Relaxed structures: P42/mbc SeO2(100) on R-3c Al2O3(11-23)

2 cells of SeO2(100) on 2 of Al2O3(11-23), with [001] along [01-1-1]; the film is strained by +1.9% and −4.6% in the plane and +2.9% along its normal. The learned potential PET-MAD placed the film on the substrate, for up to three pairs of terminations. DFT then relaxed up to 6 Å on each side of the interface, with the rest of the substrate held and the rest of the film rigid, and the same atoms of each slab alone.

The strained slab of P42/mbc SeO2(100) alone (80 O and 40 Se atoms), relaxed in r2SCAN+rVV10:
120
Lattice="5.1145 0 0 -0.7048 15.8492 0 0 0 35.84" pbc="T T F"
O 2.031 5.466 6.64
O 1.68 13.393 6.649
Se 2.069 5.34 8.22
Se 1.717 13.267 8.228
O 3.376 4.046 8.44
O 3.022 11.971 8.445
O 0.823 3.983 8.52
O 4.665 6.687 8.495
O 0.473 11.908 8.525
O 4.312 14.613 8.496
Se 4.936 0.317 8.963
Se 4.583 8.239 8.964
Se 4.626 4.191 9.689
Se 4.274 12.115 9.693
O 3.452 0.145 9.969
O 3.099 8.07 9.971
O 4.583 2.619 10.205
O 4.231 10.542 10.21
O 0.979 0.282 10.335
O 0.627 8.204 10.335
Se 2.338 1.528 10.408
Se 1.984 9.452 10.408
O 2.151 4.579 11.035
O 1.799 12.501 11.039
O 2.451 1.586 12.023
O 2.095 9.51 12.023
Se 2.19 4.789 12.645
Se 1.838 12.711 12.649
O 3.507 6.037 12.729
O 3.153 13.961 12.73
O 0.949 6.098 12.814
O 0.599 14.022 12.815
O 4.902 3.602 12.927
O 4.55 11.527 12.927
Se 4.929 2.026 13.328
Se 4.576 9.95 13.328
Se 4.742 5.969 14.046
Se 4.389 13.893 14.046
O 4.707 7.532 14.45
O 4.354 15.457 14.45
O 1.137 2.133 14.568
O 3.679 2.086 14.626
O 3.326 10.011 14.626
O 0.785 10.057 14.568
Se 2.387 0.82 14.717
Se 2.035 8.744 14.717
O 2.251 5.614 15.243
O 1.898 13.539 15.243
O 2.385 0.669 16.353
O 2.033 8.593 16.353
Se 2.251 5.447 16.876
Se 1.898 13.371 16.876
O 3.516 4.145 17.022
O 0.956 4.184 16.965
O 0.604 12.109 16.965
O 3.163 12.069 17.022
O 4.684 6.654 17.139
O 4.331 14.579 17.139
Se 5.004 0.294 17.559
Se 4.652 8.219 17.559
Se 4.83 4.255 18.271
Se 4.477 12.18 18.271
O 4.863 2.691 18.689
O 4.511 10.616 18.689
O 3.693 0.183 18.809
O 3.34 8.107 18.809
O 1.127 0.231 18.868
O 0.774 8.155 18.868
Se 2.43 1.488 18.959
Se 2.078 9.412 18.959
O 2.204 4.647 19.505
O 1.852 12.572 19.505
O 2.433 1.647 20.594
O 2.081 9.572 20.594
Se 2.205 4.801 21.139
Se 1.852 12.726 21.139
O 3.501 6.066 21.217
O 3.148 13.991 21.217
O 0.934 6.1 21.268
O 0.582 14.025 21.268
O 4.903 3.587 21.375
O 4.551 11.512 21.375
Se 4.929 2.026 21.809
Se 4.576 9.95 21.809
Se 4.742 5.969 22.527
Se 4.389 13.893 22.527
O 4.707 7.532 22.93
O 4.354 15.457 22.93
O 1.128 2.156 23.047
O 0.776 10.08 23.047
O 3.688 2.111 23.12
O 3.335 10.036 23.12
Se 2.377 0.852 23.218
Se 2.025 8.776 23.218
O 2.246 5.534 23.834
O 1.893 13.459 23.834
O 2.342 0.665 24.831
O 1.99 8.589 24.831
Se 2.15 5.485 25.45
Se 1.797 13.409 25.45
O 0.805 4.231 25.558
O 0.453 12.155 25.558
O 4.424 6.596 25.66
O 4.072 14.521 25.66
O 3.285 4.105 25.868
O 2.933 12.03 25.868
Se 4.816 0.236 26.193
Se 4.464 8.161 26.193
Se 4.739 4.275 26.912
Se 4.387 12.2 26.912
O 1.014 0.022 27.361
O 3.56 0.08 27.442
O 4.817 2.722 27.385
O 0.661 7.947 27.361
O 3.207 8.005 27.442
O 4.465 10.647 27.385
Se 2.259 1.378 27.675
Se 1.907 9.303 27.675
O 2.22 1.5 29.256
O 1.867 9.425 29.256
